Relaxed structures from a DFT study of self-trapped holes (a peroxide at charge +2) in amorphous In-Zn oxide (In:Zn = 1:1)

They can include metastable forms and reference structures, such as a clean host or a free molecule. Learned potentials proposed many of the starting structures, and made any amorphous part.

A periodic cell (In36O90Zn36), relaxed in r2SCAN:
162
Lattice="12.7562 0 0 0 12.7562 0 0 0 12.7562" pbc="T T T"
O 0.466 7.09 0.054
In 8.338 5.857 0.16
In 8.901 0.847 0.348
In 4.833 7.636 0.253
O 10.896 12.336 0.265
O 6.757 1.596 0.595
O 2.183 3.858 0.596
O 6.952 7.38 0.761
O 3.695 11.194 0.752
O 3.432 1.128 0.911
Zn 4.138 4.354 0.981
O 10.299 6.09 1.03
O 9.002 9.878 1.007
In 5.334 12.732 0.984
In 10.843 4.087 1.073
In 1.886 12.401 1.112
O 3.713 6.162 1.188
In 11.06 10.384 1.167
O 10.262 2.109 1.285
O 0.537 10.542 1.352
Zn 11.722 0.81 1.511
O 6.311 10.948 1.485
O 7.513 4.737 1.732
O 0.712 1.447 1.835
Zn 6.715 3.017 1.932
O 11.399 8.365 1.983
In 0.063 6.874 2.239
O 8.572 0.204 2.254
O 4.93 8.295 2.308
Zn 4.663 10.19 2.27
O 12.586 4.738 2.398
O 4.838 3.351 2.478
In 1.487 3.48 2.49
In 8.109 10.996 2.606
Zn 3.845 1.728 2.779
O 1.74 7.922 2.794
In 6.767 7.336 2.951
O 4.957 0.198 3.211
In 3.507 6.907 3.164
In 1.437 9.926 3.194
O 10.246 10.595 3.185
O 10.207 3.754 3.298
Zn 8.585 4.842 3.327
O 1.852 12.071 3.257
In 9.616 1.657 3.412
In 9.83 8.541 3.372
O 11.391 0.407 3.519
O 8.755 6.783 3.462
O 7.479 2.293 3.614
O 7.644 9.187 3.583
O 2.358 2.126 3.947
O 2.526 4.917 3.941
O 3.495 10.101 3.906
O 5.359 6.071 4.015
Zn 6.62 0.545 4.114
In 0.61 0.854 4.085
Zn 4.602 4.289 4.146
Zn 3.571 12.002 4.331
In 11.715 4.567 4.457
O 12.633 6.473 4.505
Zn 11.281 11.414 4.575
O 12.716 9.724 4.689
O 7.621 11.721 4.666
O 0.046 2.792 5.05
O 8.288 4.862 5.26
Zn 1.697 6.328 5.407
O 3.319 7.421 5.363
O 10.109 8.3 5.512
In 7.017 9.797 5.519
O 9.452 1.661 5.58
In 7.657 2.965 5.601
Zn 8.84 6.719 5.553
Zn 12.051 8.002 5.642
O 6.905 7.686 5.734
In 2.224 3.333 5.751
O 4.379 3.313 5.775
Zn 3.627 9.301 5.762
Zn 5.107 6.722 5.91
O 0.452 12.415 5.883
O 6.697 1.122 6.108
O 3.662 12.723 6.114
Zn 0.835 10.423 6.246
Zn 4.774 1.546 6.348
Zn 11.207 2.315 6.272
O 10.468 11.611 6.322
O 5.217 10.153 6.436
In 8.564 12.524 6.438
O 10.976 4.304 6.471
O 1.622 5.016 6.848
Zn 1.951 0.262 6.991
Zn 10.116 9.658 7.029
O 2.532 10.315 7.074
O 8.258 10.392 7.109
O 12.554 7.09 7.308
Zn 12.404 5.184 7.461
Zn 7.27 7.077 7.507
O 2.072 2.187 7.561
O 7.401 3.503 7.598
Zn 9.285 4.419 7.579
O 12.206 9.909 7.596
O 9.048 6.335 7.663
O 5.494 6.314 7.826
O 11.466 1.359 7.89
In 4.552 11.568 7.854
In 11.893 12.01 7.861
O 4.931 0.969 8.31
Zn 6.806 1.696 8.312
O 8.3 0.423 8.481
Zn 2.065 4.742 8.748
O 0.99 12.65 8.691
In 6.031 4.538 8.82
Zn 2.276 9.694 8.858
Zn 7.678 9.996 8.885
Zn 3.577 2.141 8.997
O 0.111 4.088 9.046
In 12.048 8.178 8.957
O 10.075 8.902 9.045
In 0.459 1.998 9.088
O 3.956 4.061 9.079
O 3.488 8.201 9.108
O 7.29 8.155 9.143
O 6.06 11.047 9.2
O 9.755 3.436 9.271
In 10.018 1.264 9.513
In 9.064 6.987 9.703
In 5.38 7.737 9.658
O 3.319 11.187 9.736
O 10.963 11.966 9.813
O 6.587 2.739 10.036
O 7.45 5.503 10.126
O 0.933 8.847 10.102
O 11.16 6.483 10.259
In 7.227 12.326 10.347
Zn 2.06 12.528 10.316
O 2.294 1.737 10.465
In 11.275 4.221 10.532
Zn 10.251 10.293 10.503
Zn 8.216 3.693 10.568
O 2.037 5.442 10.64
O 11.776 1.778 10.666
In 2.469 7.439 10.769
O 8.319 10.537 10.797
Zn 3.916 4.745 10.934
O 8.612 0.941 11.117
O 4.559 6.555 11.173
Zn 11.982 12.702 11.402
In 4.355 10.689 11.495
O 5.702 9.077 11.605
O 5.511 12.611 11.585
Zn 5.881 2.061 11.67
O 9.025 7.584 11.726
O 11.491 9.479 11.932
O 1.04 11.917 11.862
O 9.377 4.221 11.994
O 4.53 3.377 12.083
O 2.918 8.978 12.114
Zn 2.78 2.331 12.245
In 0.893 9.685 12.171
O 12.237 4.22 12.302
In 11.136 7.353 12.323
Zn 1.089 5.204 12.402
In 7.704 9.169 12.37

A periodic cell (In36O90Zn36), relaxed in r2SCAN:
162
Lattice="12.7562 0 0 0 12.7562 0 0 0 12.7562" pbc="T T T"
In 8.141 5.892 0.157
In 4.514 7.726 0.236
O 10.847 12.3 0.237
In 8.807 0.853 0.412
O 3.635 11.292 0.392
O 2.108 3.7 0.573
O 6.755 7.448 0.635
O 6.752 1.63 0.67
O 8.919 9.915 0.884
O 3.429 1.14 0.963
In 10.636 4.052 1.027
Zn 4.029 4.352 1.006
O 10.137 6.072 0.991
In 1.899 12.382 1.049
In 5.27 12.684 0.963
In 10.982 10.343 1.078
O 3.493 6.124 1.202
O 10.269 2.021 1.332
O 0.531 10.547 1.315
O 6.292 10.912 1.377
Zn 11.709 0.712 1.497
O 11.459 8.312 1.655
O 0.683 1.368 1.849
Zn 6.741 3.16 1.901
O 7.261 5.047 1.955
In 0.129 6.806 2.079
O 8.519 0.108 2.328
O 12.587 4.699 2.329
O 4.705 8.162 2.286
O 4.847 3.339 2.439
In 1.445 3.378 2.502
Zn 5.111 10.001 2.64
In 8.105 10.825 2.604
Zn 3.873 1.729 2.815
In 6.625 7.243 2.81
O 1.657 7.871 2.913
In 1.498 9.911 3.133
O 5.012 0.185 3.194
O 10.102 3.802 3.219
O 10.189 10.312 3.164
O 1.883 12.027 3.212
In 3.356 6.763 3.294
In 9.624 1.64 3.405
Zn 8.59 5.015 3.365
In 10.275 8.206 3.387
O 11.363 0.296 3.508
O 8.626 7 3.499
O 6.875 9.306 3.523
O 7.51 2.353 3.566
O 2.558 4.757 3.845
O 3.574 10.108 3.912
Zn 6.763 0.523 3.957
O 2.36 2.032 3.997
In 0.593 0.799 4.057
Zn 4.675 4.246 4.107
O 5.299 6.068 4.078
O 11.833 6.728 4.074
In 11.63 4.645 4.333
Zn 3.587 12.028 4.265
Zn 11.187 11.3 4.497
O 12.711 9.739 4.611
O 7.681 11.673 4.661
O 0.017 2.879 4.927
O 8.413 4.916 5.322
O 9.486 1.724 5.557
In 7.668 3.012 5.554
Zn 8.813 6.836 5.598
O 3.393 7.459 5.579
Zn 12.145 8.003 5.601
O 10.155 8.33 5.602
In 6.982 9.814 5.557
O 4.438 3.294 5.743
In 2.281 3.482 5.668
Zn 3.69 9.368 5.733
O 6.964 7.718 5.847
Zn 5.198 6.745 5.92
O 0.466 12.43 5.87
O 6.748 1.135 6.04
O 3.676 12.681 6.087
Zn 11.253 2.399 6.216
Zn 0.813 10.445 6.186
Zn 4.809 1.508 6.255
O 10.441 11.607 6.27
O 11.067 4.418 6.438
In 8.56 12.558 6.415
O 5.239 10.098 6.613
Zn 1.967 0.337 6.913
O 1.841 5.104 6.973
Zn 10.045 9.694 7.034
O 2.477 10.216 7.043
Zn 2.297 7.017 7.109
O 0.157 7.183 7.245
O 8.192 10.45 7.175
Zn 12.602 5.203 7.292
O 2.096 2.252 7.494
Zn 9.311 4.475 7.516
O 7.43 3.53 7.569
Zn 7.24 7.084 7.611
O 12.179 9.918 7.554
O 9.032 6.369 7.725
O 11.461 1.397 7.825
In 11.874 12.032 7.794
O 5.467 6.275 7.878
In 4.512 11.595 7.857
O 4.961 0.962 8.24
Zn 6.814 1.73 8.258
O 8.315 0.469 8.47
O 0.998 12.652 8.606
Zn 2.142 4.553 8.814
Zn 2.195 9.597 8.824
O 0.146 4.056 8.899
In 6.096 4.517 8.885
O 3.104 7.786 8.862
In 11.99 8.192 8.88
Zn 7.5 9.984 8.895
In 0.487 1.96 9.016
Zn 3.623 2.106 8.966
O 10.03 8.894 9.014
O 4.038 4.002 9.141
O 7.108 8.152 9.228
O 9.756 3.507 9.307
O 5.948 11.116 9.339
In 10.043 1.312 9.486
In 5.13 7.687 9.6
O 3.24 11.099 9.638
In 9.004 7.021 9.736
O 10.93 11.984 9.744
O 6.636 2.705 10.029
O 0.846 8.831 10.063
O 7.482 5.477 10.224
O 11.149 6.501 10.188
In 11.403 4.294 10.332
In 7.314 12.403 10.313
Zn 2.011 12.477 10.26
O 2.34 1.678 10.417
Zn 10.201 10.309 10.456
O 11.828 1.785 10.595
Zn 8.259 3.657 10.658
O 1.956 5.237 10.677
O 8.267 10.538 10.743
In 2.156 7.274 10.853
Zn 3.899 4.724 10.981
O 8.701 0.965 11.144
O 4.348 6.58 11.158
In 4.521 10.861 11.287
Zn 11.904 12.716 11.37
O 5.535 9.057 11.487
O 5.616 0 11.556
Zn 5.929 2.092 11.705
O 8.973 7.6 11.733
O 11.467 9.489 11.839
O 0.954 11.952 11.793
O 4.545 3.376 12.122
O 2.752 8.834 12.077
In 0.863 9.787 12.089
Zn 2.843 2.254 12.209
O 11.995 4.225 12.235
In 11.073 7.36 12.333
In 7.556 9.179 12.304
O 8.86 3.979 12.423
Zn 0.979 4.971 12.427
O 0.441 6.906 12.659

A periodic cell (In36O90Zn36, charge +2), relaxed in r2SCAN:
162
Lattice="12.7562 0 0 0 12.7562 0 0 0 12.7562" pbc="T T T"
In 4.531 7.775 0.068
In 8.135 5.974 0.224
O 10.855 12.29 0.239
In 8.845 0.828 0.418
O 3.828 11.174 0.554
O 6.8 1.691 0.663
O 2.209 3.864 0.657
O 6.612 7.6 0.762
In 5.382 0.031 0.91
O 3.453 1.11 0.913
In 10.607 4.032 1.023
O 10.193 6.09 1.013
O 8.972 9.754 0.973
Zn 4.087 4.563 1.079
In 10.977 10.349 1.094
O 6.501 10.955 1.056
In 1.993 12.3 1.076
O 10.304 1.992 1.337
O 0.517 10.56 1.283
Zn 11.759 0.698 1.491
O 3.987 6.435 1.537
O 11.495 8.345 1.688
O 0.766 1.27 1.861
Zn 6.76 3.209 1.915
O 7.244 5.133 1.992
In 12.723 6.676 2.029
Zn 5.12 10.115 2.098
O 8.505 0.073 2.331
O 12.554 4.579 2.327
O 4.854 3.383 2.442
In 1.449 3.315 2.517
In 8.112 10.767 2.6
Zn 3.923 1.732 2.768
In 6.637 7.167 2.884
O 1.523 7.716 2.852
In 1.343 9.759 3.038
O 5.047 0.131 3.102
O 3.636 9.335 3.116
O 10.077 3.781 3.218
O 10.189 10.332 3.202
O 6.597 9.279 3.306
O 1.984 11.816 3.251
In 9.64 1.614 3.392
Zn 8.628 5.033 3.381
In 10.295 8.228 3.409
O 11.407 0.281 3.5
O 7.521 2.35 3.54
In 3.177 6.752 3.53
O 8.642 7.029 3.507
Zn 6.789 0.515 3.907
O 2.537 4.712 3.867
O 2.407 1.956 3.976
In 0.658 0.699 4.052
Zn 4.659 4.256 4.125
O 5.188 6.157 4.087
O 11.78 6.649 4.076
In 11.629 4.57 4.347
O 4.097 10.074 4.333
Zn 3.654 12.017 4.269
Zn 11.149 11.335 4.532
O 12.699 9.644 4.614
O 7.585 11.568 4.593
O 0.056 2.833 4.935
O 8.315 4.929 5.299
O 9.484 1.665 5.53
In 7.698 2.978 5.541
In 6.738 9.813 5.453
Zn 8.821 6.814 5.606
Zn 12.114 7.917 5.613
O 10.152 8.3 5.617
O 4.425 3.29 5.744
In 2.259 3.406 5.684
O 3.289 7.421 5.658
O 6.908 7.738 5.738
O 0.465 12.385 5.869
O 6.756 1.082 5.971
Zn 5.156 6.718 5.955
Zn 3.626 9.259 6.085
O 3.72 12.651 6.094
Zn 11.25 2.33 6.204
Zn 0.762 10.395 6.174
Zn 4.833 1.508 6.255
O 10.4 11.587 6.299
O 11.016 4.35 6.437
In 8.494 12.494 6.403
Zn 1.981 0.248 6.939
O 5.227 9.957 6.888
O 1.794 5.043 6.967
Zn 9.954 9.68 7.01
O 2.401 10.314 7.12
O 8.081 10.419 7.091
Zn 2.183 6.95 7.189
Zn 12.554 5.134 7.288
O 0.099 7.125 7.277
O 2.106 2.192 7.508
Zn 9.284 4.475 7.547
Zn 7.227 7.215 7.539
O 7.431 3.504 7.551
O 12.151 9.895 7.561
O 8.969 6.374 7.715
O 11.463 1.366 7.829
In 11.861 12.001 7.821
O 5.471 6.303 7.851
In 4.525 11.634 7.916
O 4.987 0.989 8.233
Zn 6.836 1.743 8.294
O 8.314 0.46 8.471
O 0.998 12.629 8.638
Zn 2.126 4.507 8.812
In 6.113 4.541 8.848
O 3.037 7.815 8.846
O 0.129 4.039 8.912
In 11.921 8.188 8.871
Zn 2.13 9.658 8.886
Zn 7.455 10.028 8.864
In 0.482 1.942 9.014
Zn 3.635 2.111 8.975
O 9.962 8.901 9.012
O 4.049 4.016 9.118
O 7.064 8.189 9.197
O 9.738 3.511 9.335
O 5.954 11.18 9.404
In 10.052 1.312 9.489
In 5.078 7.72 9.514
In 8.921 7.038 9.742
O 3.244 11.122 9.693
O 10.934 11.975 9.768
O 6.64 2.751 10.032
O 0.791 8.823 10.073
O 7.453 5.495 10.216
O 11.077 6.514 10.205
In 11.387 4.312 10.332
Zn 2.035 12.541 10.29
In 7.332 12.459 10.336
Zn 10.169 10.32 10.446
O 2.374 1.733 10.462
O 11.843 1.757 10.598
Zn 8.258 3.704 10.696
O 1.95 5.21 10.678
In 2.086 7.255 10.827
O 8.25 10.574 10.767
Zn 3.907 4.72 10.943
O 4.31 6.596 11.098
O 8.715 1.012 11.159
In 4.589 10.942 11.284
O 5.521 9.088 11.434
Zn 11.937 12.706 11.377
O 5.581 0.114 11.527
Zn 5.952 2.215 11.723
O 8.873 7.604 11.773
O 11.429 9.491 11.84
O 1.022 11.938 11.824
O 2.701 8.782 12.112
In 0.82 9.781 12.062
O 4.59 3.51 12.211
O 11.977 4.147 12.233
Zn 2.903 2.353 12.254
In 11.031 7.393 12.309
In 7.531 9.287 12.35
Zn 0.937 4.918 12.392
O 8.797 4.039 12.489
O 0.393 6.855 12.627

A periodic cell (In36O90Zn36, charge +2), relaxed in HSE06:
162
Lattice="12.7562 0 0 0 12.7562 0 0 0 12.7562" pbc="T T T"
In 4.533 7.764 0.06
In 8.162 5.992 0.28
O 10.863 12.271 0.256
In 8.83 0.833 0.433
O 3.812 11.199 0.489
O 6.792 1.682 0.673
O 2.19 3.858 0.66
O 6.609 7.602 0.789
In 5.359 0.019 0.906
O 3.445 1.1 0.913
In 10.607 4.034 1.006
O 10.209 6.087 1.014
O 8.956 9.788 0.963
Zn 4.066 4.556 1.078
In 10.971 10.332 1.088
O 6.487 10.974 1.11
In 1.994 12.285 1.061
O 10.286 2.004 1.328
O 0.527 10.536 1.274
Zn 11.744 0.704 1.495
O 3.965 6.441 1.52
O 11.475 8.347 1.712
O 0.762 1.261 1.849
Zn 6.749 3.204 1.932
O 7.257 5.137 2.01
In 12.71 6.686 2.045
Zn 5.165 10.106 2.169
O 8.52 0.082 2.339
O 12.558 4.588 2.329
O 4.848 3.392 2.444
In 1.434 3.318 2.512
In 8.123 10.783 2.605
Zn 3.916 1.737 2.756
In 6.655 7.168 2.901
O 1.515 7.714 2.869
In 1.332 9.756 3.032
O 5.042 0.143 3.106
O 3.624 9.367 3.106
O 10.09 3.781 3.211
O 10.184 10.332 3.197
O 1.974 11.814 3.233
O 6.631 9.27 3.341
In 9.641 1.628 3.387
Zn 8.636 5.027 3.401
In 10.297 8.237 3.428
O 11.406 0.308 3.504
In 3.169 6.747 3.515
O 8.653 7.03 3.513
O 7.532 2.355 3.551
Zn 6.79 0.513 3.91
O 2.529 4.72 3.861
In 0.664 0.695 4.025
O 2.385 1.97 3.955
Zn 4.633 4.269 4.123
O 5.183 6.175 4.068
O 11.772 6.637 4.081
In 11.633 4.565 4.341
O 4.077 10.086 4.294
Zn 3.639 12.031 4.268
Zn 11.127 11.362 4.523
O 12.713 9.638 4.611
O 7.603 11.568 4.603
O 0.063 2.852 4.935
O 8.318 4.916 5.313
O 9.493 1.666 5.521
In 7.725 2.963 5.546
In 6.78 9.814 5.474
Zn 8.831 6.815 5.612
O 3.3 7.436 5.643
Zn 12.122 7.914 5.605
O 10.161 8.308 5.612
O 4.389 3.278 5.728
In 2.242 3.41 5.677
O 6.92 7.745 5.763
O 0.462 12.406 5.847
Zn 5.162 6.744 5.939
O 6.767 1.082 5.971
Zn 3.638 9.285 6.06
O 3.706 12.654 6.107
Zn 11.258 2.331 6.21
Zn 0.734 10.421 6.179
Zn 4.838 1.509 6.255
O 10.4 11.613 6.301
O 11.026 4.351 6.431
In 8.497 12.5 6.412
O 5.236 10.009 6.848
Zn 1.962 0.27 6.932
O 1.79 5.044 6.966
Zn 9.976 9.691 7.01
O 2.377 10.274 7.103
O 8.103 10.427 7.099
Zn 2.189 6.953 7.164
Zn 12.557 5.136 7.297
O 0.1 7.135 7.285
O 2.084 2.208 7.515
O 7.429 3.491 7.543
Zn 9.287 4.48 7.553
Zn 7.23 7.163 7.553
O 12.118 9.913 7.566
O 8.991 6.381 7.715
O 11.454 1.368 7.843
O 5.467 6.281 7.837
In 11.844 12.013 7.834
In 4.546 11.652 7.911
O 4.989 0.997 8.229
Zn 6.846 1.737 8.315
O 8.322 0.458 8.486
O 0.981 12.632 8.63
Zn 2.122 4.491 8.807
In 6.103 4.516 8.819
O 3.067 7.809 8.847
O 0.125 4.03 8.923
In 11.932 8.197 8.87
Zn 2.165 9.653 8.883
Zn 7.441 10.019 8.859
In 0.47 1.936 9.025
Zn 3.621 2.105 8.971
O 9.978 8.88 9.028
O 4.051 4.01 9.116
O 7.052 8.183 9.188
O 9.749 3.509 9.349
O 5.966 11.196 9.395
In 10.054 1.313 9.511
In 5.096 7.673 9.508
In 8.925 7.044 9.743
O 3.268 11.133 9.675
O 10.92 11.964 9.768
O 6.646 2.763 10.041
O 7.444 5.508 10.128
O 0.803 8.811 10.065
O 11.07 6.512 10.212
In 11.386 4.33 10.326
Zn 2.021 12.524 10.281
In 7.359 12.432 10.351
O 2.365 1.718 10.457
Zn 10.166 10.304 10.451
O 11.846 1.727 10.598
Zn 8.249 3.758 10.682
O 1.951 5.231 10.674
In 2.113 7.258 10.794
O 8.243 10.546 10.771
Zn 3.904 4.715 10.936
O 4.333 6.59 11.094
O 8.73 0.972 11.178
In 4.609 10.949 11.265
Zn 11.928 12.677 11.381
O 5.621 0.092 11.535
O 5.527 9.096 11.464
Zn 5.952 2.209 11.728
O 8.863 7.584 11.781
O 1.019 11.903 11.815
O 11.439 9.465 11.85
O 2.685 8.738 12.116
In 0.826 9.756 12.067
O 4.571 3.501 12.205
O 11.967 4.136 12.217
Zn 2.889 2.345 12.26
In 11.036 7.378 12.307
Zn 0.924 4.929 12.392
In 7.53 9.271 12.358
O 8.794 4.085 12.476
O 0.361 6.844 12.663

A periodic cell (In36O90Zn36), relaxed in HSE06:
162
Lattice="12.7562 0 0 0 12.7562 0 0 0 12.7562" pbc="T T T"
In 8.172 5.91 0.222
In 4.518 7.733 0.232
O 3.641 11.311 0.335
O 10.864 12.28 0.251
In 8.8 0.849 0.423
O 2.103 3.706 0.584
O 6.773 7.45 0.649
O 6.757 1.63 0.676
O 8.893 9.937 0.872
O 3.422 1.123 0.963
In 10.638 4.048 1.01
Zn 4.029 4.341 1.008
O 10.167 6.067 0.998
In 1.904 12.359 1.044
In 5.259 12.691 0.962
In 10.962 10.33 1.074
O 3.533 6.127 1.198
O 10.255 2.028 1.321
O 0.548 10.525 1.314
O 6.274 10.958 1.437
Zn 11.699 0.718 1.503
O 11.434 8.319 1.672
O 0.685 1.357 1.838
Zn 6.736 3.152 1.926
O 7.27 5.04 1.967
In 0.098 6.809 2.093
O 8.546 0.102 2.326
O 12.587 4.698 2.336
O 4.708 8.172 2.273
O 4.843 3.338 2.447
In 1.432 3.38 2.499
In 8.095 10.833 2.604
Zn 5.107 10.002 2.665
Zn 3.861 1.731 2.811
In 6.618 7.259 2.815
O 1.644 7.857 2.916
In 1.49 9.899 3.134
O 4.997 0.198 3.21
O 10.104 3.797 3.211
O 10.172 10.31 3.157
O 1.875 12.019 3.2
In 3.353 6.767 3.266
In 9.623 1.641 3.397
Zn 8.593 5.018 3.378
In 10.262 8.213 3.397
O 11.365 0.313 3.512
O 8.617 7.01 3.493
O 6.879 9.31 3.538
O 7.521 2.34 3.58
O 2.551 4.763 3.837
O 3.551 10.11 3.915
Zn 6.749 0.519 3.977
In 0.597 0.793 4.037
O 2.337 2.043 3.981
Zn 4.643 4.263 4.105
O 5.286 6.086 4.062
O 11.811 6.712 4.073
In 11.625 4.633 4.325
Zn 3.572 12.031 4.271
Zn 11.169 11.31 4.488
O 12.717 9.735 4.61
O 7.684 11.677 4.671
O 0.02 2.889 4.925
O 8.405 4.909 5.326
O 9.495 1.714 5.546
In 7.705 2.995 5.557
Zn 8.802 6.841 5.595
O 3.398 7.471 5.581
Zn 12.14 7.995 5.59
O 10.155 8.335 5.591
In 6.981 9.822 5.563
O 4.4 3.287 5.729
In 2.263 3.485 5.66
Zn 3.68 9.384 5.742
Zn 5.201 6.765 5.907
O 6.965 7.734 5.867
O 0.463 12.447 5.857
O 6.756 1.139 6.048
O 3.666 12.683 6.103
Zn 11.263 2.393 6.217
Zn 0.788 10.465 6.193
Zn 4.809 1.514 6.257
O 10.441 11.621 6.273
O 11.072 4.414 6.43
In 8.564 12.557 6.419
O 5.239 10.137 6.598
Zn 1.952 0.352 6.913
O 1.832 5.1 6.972
Zn 10.051 9.698 7.03
O 2.451 10.197 7.04
Zn 2.297 7.011 7.093
O 0.15 7.187 7.249
O 8.198 10.45 7.17
Zn 12.6 5.199 7.3
O 2.078 2.264 7.503
Zn 9.316 4.486 7.522
O 7.436 3.519 7.557
Zn 7.24 7.059 7.621
O 12.157 9.932 7.562
O 9.042 6.38 7.72
O 11.457 1.396 7.836
In 11.863 12.041 7.803
O 5.465 6.26 7.867
In 4.533 11.618 7.855
O 4.962 0.974 8.237
Zn 6.827 1.722 8.267
O 8.33 0.467 8.478
O 0.985 12.653 8.606
Zn 2.14 4.537 8.812
In 6.09 4.495 8.848
Zn 2.225 9.6 8.831
O 0.144 4.047 8.913
O 3.131 7.788 8.869
In 12.003 8.2 8.876
Zn 7.488 9.982 8.885
In 0.479 1.952 9.027
Zn 3.611 2.104 8.968
O 10.047 8.874 9.02
O 4.044 4.001 9.141
O 7.097 8.154 9.223
O 9.774 3.508 9.318
O 5.966 11.147 9.334
In 10.05 1.316 9.502
In 5.147 7.647 9.593
O 3.27 11.112 9.63
In 9.01 7.022 9.729
O 10.924 11.975 9.741
O 6.648 2.716 10.03
O 7.471 5.492 10.126
O 0.855 8.819 10.061
O 11.145 6.498 10.191
In 11.405 4.31 10.331
In 7.352 12.388 10.325
Zn 2.004 12.464 10.259
O 2.334 1.668 10.419
Zn 10.207 10.296 10.45
O 11.833 1.757 10.593
Zn 8.254 3.716 10.636
O 1.96 5.259 10.675
O 8.269 10.516 10.735
In 2.185 7.279 10.827
Zn 3.902 4.727 10.977
O 8.726 0.933 11.161
O 4.369 6.584 11.158
In 4.567 10.884 11.264
Zn 11.903 12.69 11.372
O 5.543 9.069 11.507
O 5.664 12.746 11.566
Zn 5.941 2.099 11.707
O 8.974 7.576 11.731
O 0.958 11.922 11.792
O 11.474 9.471 11.851
O 4.534 3.368 12.115
O 2.728 8.791 12.099
In 0.866 9.767 12.102
Zn 2.835 2.254 12.219
O 11.992 4.2 12.223
In 11.079 7.352 12.331
In 7.572 9.152 12.289
O 8.867 4.037 12.399
Zn 0.97 4.974 12.424
O 0.406 6.886 12.697

A periodic cell (In36O90Zn36, charge +1, net moment 1 μB), relaxed in HSE06:
162
Lattice="12.7562 0 0 0 12.7562 0 0 0 12.7562" pbc="T T T"
In 4.543 7.858 0.147
In 8.161 5.925 0.205
O 10.861 12.286 0.248
O 3.639 11.336 0.281
In 8.806 0.821 0.426
O 2.195 3.831 0.627
O 6.743 7.477 0.63
O 6.762 1.625 0.69
O 8.875 9.966 0.858
O 3.433 1.151 0.958
In 10.62 4.042 1.01
Zn 4.125 4.323 1.047
O 10.163 6.065 0.986
In 1.914 12.378 1.024
In 5.264 12.678 0.961
In 10.945 10.338 1.075
O 10.249 2.016 1.325
O 3.598 6.164 1.26
O 0.539 10.541 1.305
O 6.223 10.897 1.429
Zn 11.715 0.73 1.486
O 11.425 8.326 1.672
O 0.702 1.38 1.816
Zn 6.772 3.149 1.931
O 7.242 5.075 1.972
In 0.07 6.803 2.096
O 4.622 8.027 2.236
O 8.517 0.081 2.332
O 12.589 4.692 2.338
O 4.88 3.337 2.488
In 1.434 3.387 2.506
In 8.054 10.802 2.6
Zn 5.074 9.927 2.658
Zn 3.875 1.727 2.817
In 6.608 7.192 2.802
O 1.629 7.85 2.911
In 1.455 9.902 3.115
O 5.003 0.185 3.195
O 10.102 3.798 3.202
O 10.139 10.304 3.154
O 1.892 12.016 3.183
In 9.63 1.626 3.388
Zn 8.602 5.022 3.373
In 10.258 8.213 3.404
O 11.381 0.305 3.49
In 3.276 6.792 3.497
O 8.611 7.013 3.489
O 6.793 9.252 3.52
O 7.539 2.339 3.575
Zn 6.767 0.509 3.949
O 2.553 4.777 3.858
O 3.541 10.06 3.886
In 0.608 0.789 4.029
O 2.342 2.055 3.969
Zn 4.657 4.256 4.144
O 5.26 6.091 4.098
O 11.805 6.706 4.076
In 11.621 4.625 4.327
Zn 3.587 12.002 4.251
Zn 11.147 11.312 4.473
O 12.693 9.73 4.591
O 7.659 11.632 4.654
O 0.03 2.887 4.922
O 8.395 4.907 5.316
O 9.504 1.698 5.532
In 7.726 2.983 5.556
Zn 8.805 6.827 5.599
O 3.394 7.471 5.618
Zn 12.126 7.989 5.597
O 10.147 8.327 5.594
In 6.964 9.8 5.556
O 4.387 3.277 5.748
In 2.254 3.471 5.675
Zn 3.663 9.401 5.75
O 0.466 12.449 5.848
Zn 5.22 6.755 5.948
O 6.972 7.725 5.882
O 6.767 1.123 6.025
O 3.671 12.666 6.084
Zn 4.82 1.5 6.24
Zn 11.266 2.382 6.208
Zn 0.757 10.463 6.176
O 10.434 11.621 6.263
O 11.07 4.404 6.429
In 8.551 12.539 6.407
O 5.228 10.123 6.606
Zn 1.958 0.336 6.911
O 1.831 5.101 6.974
Zn 10.043 9.699 7.025
O 2.414 10.177 7.021
Zn 2.267 7.019 7.13
O 8.185 10.444 7.161
Zn 12.596 5.192 7.301
O 0.144 7.185 7.255
O 2.083 2.255 7.508
Zn 9.322 4.477 7.535
O 7.443 3.513 7.554
Zn 7.259 7.066 7.639
O 12.138 9.932 7.556
O 9.05 6.37 7.728
O 11.461 1.398 7.831
In 4.55 11.635 7.842
In 11.859 12.044 7.796
O 5.476 6.259 7.884
O 4.967 0.985 8.222
Zn 6.832 1.723 8.265
O 8.337 0.471 8.469
O 0.986 12.655 8.604
Zn 2.145 4.533 8.814
Zn 2.215 9.621 8.825
O 0.153 4.052 8.918
In 6.109 4.49 8.856
O 3.118 7.796 8.873
In 11.996 8.206 8.876
Zn 7.487 9.983 8.883
In 0.481 1.954 9.018
Zn 3.62 2.112 8.966
O 10.04 8.868 9.025
O 4.053 4.012 9.15
O 7.093 8.157 9.237
O 9.776 3.511 9.33
O 5.976 11.175 9.327
In 10.056 1.321 9.494
In 5.136 7.651 9.575
O 3.269 11.138 9.598
In 9.018 7.015 9.737
O 10.924 11.98 9.736
O 6.655 2.715 10.031
O 7.48 5.49 10.149
O 0.85 8.836 10.061
O 11.151 6.494 10.209
In 11.415 4.303 10.336
In 7.381 12.405 10.312
Zn 2.006 12.489 10.259
O 2.354 1.692 10.438
Zn 10.212 10.3 10.442
O 11.841 1.763 10.585
Zn 8.265 3.706 10.654
O 1.969 5.261 10.685
O 8.274 10.526 10.722
In 2.157 7.286 10.817
Zn 3.916 4.747 10.972
O 8.739 0.954 11.164
O 4.359 6.614 11.176
In 4.596 10.954 11.207
Zn 11.899 12.698 11.364
O 5.546 9.122 11.463
O 5.701 0.012 11.569
Zn 5.971 2.109 11.718
O 8.968 7.583 11.736
O 0.956 11.936 11.785
O 11.468 9.475 11.853
O 4.579 3.415 12.131
O 2.703 8.772 12.12
In 0.856 9.791 12.094
Zn 2.872 2.301 12.228
O 11.996 4.155 12.233
In 11.077 7.361 12.333
In 7.579 9.169 12.266
O 8.831 4.028 12.435
Zn 0.945 4.966 12.409
O 0.404 6.872 12.705
